Relaxed surfaces of Zr8C2O (C2/m)

Miller indices refer to the conventional cell with roughly a = 10.5 Å, b = 7.8 Å, c = 4.9 Å, beta = 91.0°. A slab's termination, or an adsorbate's site, needn't be the most stable one. Unless it was free, the lattice is the bulk crystal's, which may come from another functional.

A (001) slab with H added as an adsorbate (8 C, 1 H, 4 O and 32 Zr atoms), relaxed in RPBE with the first 23 atoms held:
45
Lattice="7.8148 0 0 0 10.4901 0 0 0 24.9354" pbc="T T F"
O 0 0.08 6.515
Zr 3.907 3.313 7.447
Zr 0 8.654 7.425
Zr 1.64 0.999 7.492
Zr 6.175 0.999 7.492
C 3.907 1.12 7.52
C 0 6.349 7.529
Zr 2.184 6.295 7.531
Zr 5.631 6.295 7.531
Zr 0 4.045 7.782
Zr 3.907 9.315 7.77
Zr 0 1.766 9.948
Zr 2.272 4.101 9.935
Zr 5.543 4.101 9.935
Zr 3.907 7.015 9.937
Zr 3.907 1.131 10.031
C 0 4.015 10.017
Zr 0 6.376 10.038
Zr 1.635 9.344 9.956
C 3.907 9.265 10.002
Zr 6.18 9.344 9.956
O 3.907 5.17 11.207
O 0 10.423 11.228
C 3.908 1.085 12.416
Zr 0.002 3.97 12.409
C 0 6.332 12.437
Zr 3.909 9.218 12.399
Zr 1.638 1.008 12.494
Zr 6.179 1.008 12.495
Zr 3.908 3.337 12.485
Zr 2.274 6.25 12.479
Zr 5.543 6.249 12.478
Zr 0 8.586 12.512
Zr 3.91 1.055 14.649
Zr 0.002 6.274 14.662
C 0.001 3.98 14.916
Zr 2.264 4.099 14.941
Zr 5.554 4.097 14.942
C 3.908 9.241 14.904
Zr 1.696 9.349 14.931
Zr 6.121 9.35 14.932
Zr 0.001 1.748 15.003
Zr 3.908 6.946 15.019
O 3.91 5.02 15.922
H 0.003 10.269 16.031

A (001) slab with H added as an adsorbate (8 C, 1 H, 4 O and 32 Zr atoms), relaxed in RPBE with the first 23 atoms held:
45
Lattice="7.8148 0 0 0 10.4901 0 0 0 24.9354" pbc="T T F"
O 0 0.08 6.515
Zr 3.907 3.313 7.447
Zr 0 8.654 7.425
Zr 1.64 0.999 7.492
Zr 6.175 0.999 7.492
C 3.907 1.12 7.52
C 0 6.349 7.529
Zr 2.184 6.295 7.531
Zr 5.631 6.295 7.531
Zr 0 4.045 7.782
Zr 3.907 9.315 7.77
Zr 0 1.766 9.948
Zr 2.272 4.101 9.935
Zr 5.543 4.101 9.935
Zr 3.907 7.015 9.937
Zr 3.907 1.131 10.031
C 0 4.015 10.017
Zr 0 6.376 10.038
Zr 1.635 9.344 9.956
C 3.907 9.265 10.002
Zr 6.18 9.344 9.956
O 3.907 5.17 11.207
O 0 10.423 11.228
C 3.907 1.079 12.439
Zr 0 3.977 12.412
C 0 6.317 12.429
Zr 0 8.56 12.449
Zr 3.907 9.212 12.399
Zr 1.633 0.991 12.513
Zr 6.182 0.991 12.513
Zr 3.907 3.333 12.494
Zr 2.271 6.251 12.483
Zr 5.544 6.251 12.483
Zr 3.907 1.032 14.669
Zr 0 6.324 14.688
C 0 3.991 14.913
Zr 2.262 4.106 14.942
Zr 5.552 4.106 14.942
Zr 1.691 9.201 14.886
C 3.907 9.25 14.923
Zr 6.124 9.201 14.886
Zr 0 1.804 14.996
Zr 3.907 6.929 15.006
O 3.907 5.014 15.927
H 0 8.216 15.877

A (001) slab (8 C, 4 O and 32 Zr atoms), relaxed in RPBE with the first 23 atoms held:
44
Lattice="7.8148 0 0 0 10.4901 0 0 0 24.9354" pbc="T T F"
O 0 0.08 6.515
Zr 3.907 3.313 7.447
Zr 0 8.654 7.425
Zr 1.64 0.999 7.492
Zr 6.175 0.999 7.492
C 3.907 1.12 7.52
C 0 6.349 7.529
Zr 2.184 6.295 7.531
Zr 5.631 6.295 7.531
Zr 0 4.045 7.782
Zr 3.907 9.315 7.77
Zr 0 1.766 9.948
Zr 2.272 4.101 9.935
Zr 5.543 4.101 9.935
Zr 3.907 7.015 9.937
Zr 3.907 1.131 10.031
C 0 4.015 10.017
Zr 0 6.376 10.038
Zr 1.635 9.344 9.956
C 3.907 9.265 10.002
Zr 6.18 9.344 9.956
O 3.907 5.17 11.207
O 0 10.423 11.228
C 3.907 1.087 12.419
Zr 0.003 3.971 12.407
C 0 6.327 12.434
Zr 3.909 9.216 12.398
Zr 1.635 0.998 12.501
Zr 6.179 1.002 12.499
Zr 3.902 3.336 12.487
Zr 2.273 6.248 12.477
Zr 5.542 6.246 12.478
Zr 7.812 8.578 12.501
Zr 3.912 1.058 14.654
Zr 0.002 6.279 14.666
C 7.813 3.984 14.915
Zr 2.264 4.101 14.945
Zr 5.547 4.104 14.94
C 3.907 9.243 14.905
Zr 1.726 9.304 14.906
Zr 6.089 9.3 14.907
Zr 7.806 1.788 14.989
Zr 3.903 6.938 15.011
O 3.906 5.022 15.921

A (001) slab with N added as an adsorbate (8 C, 1 N, 4 O and 32 Zr atoms), relaxed in RPBE with the first 23 atoms held:
45
Lattice="7.8148 0 0 0 10.4901 0 0 0 24.9354" pbc="T T F"
O 0 0.08 6.515
Zr 3.907 3.313 7.447
Zr 0 8.654 7.425
Zr 1.64 0.999 7.492
Zr 6.175 0.999 7.492
C 3.907 1.12 7.52
C 0 6.349 7.529
Zr 2.184 6.295 7.531
Zr 5.631 6.295 7.531
Zr 0 4.045 7.782
Zr 3.907 9.315 7.77
Zr 0 1.766 9.948
Zr 2.272 4.101 9.935
Zr 5.543 4.101 9.935
Zr 3.907 7.015 9.937
Zr 3.907 1.131 10.031
C 0 4.015 10.017
Zr 0 6.376 10.038
Zr 1.635 9.344 9.956
C 3.907 9.265 10.002
Zr 6.18 9.344 9.956
O 3.907 5.17 11.207
O 0 10.423 11.228
C 3.894 1.092 12.425
Zr 0.116 3.987 12.398
Zr 5.56 6.158 12.41
C 7.814 6.328 12.434
Zr 4.012 9.234 12.405
Zr 1.623 0.907 12.472
Zr 3.739 3.339 12.466
Zr 2.286 6.335 12.528
Zr 7.681 8.584 12.532
Zr 6.17 1.106 12.567
Zr 3.815 1.066 14.676
Zr 7.727 6.265 14.672
Zr 1.847 9.102 14.823
Zr 5.618 3.79 14.938
C 4.036 9.266 14.921
N 5.974 1.417 14.975
Zr 0.266 1.832 15.041
C 0.063 4.007 14.95
Zr 2.362 4.274 14.963
Zr 4.312 6.941 15.004
Zr 6.175 9.634 15.011
O 4.129 5.015 15.88
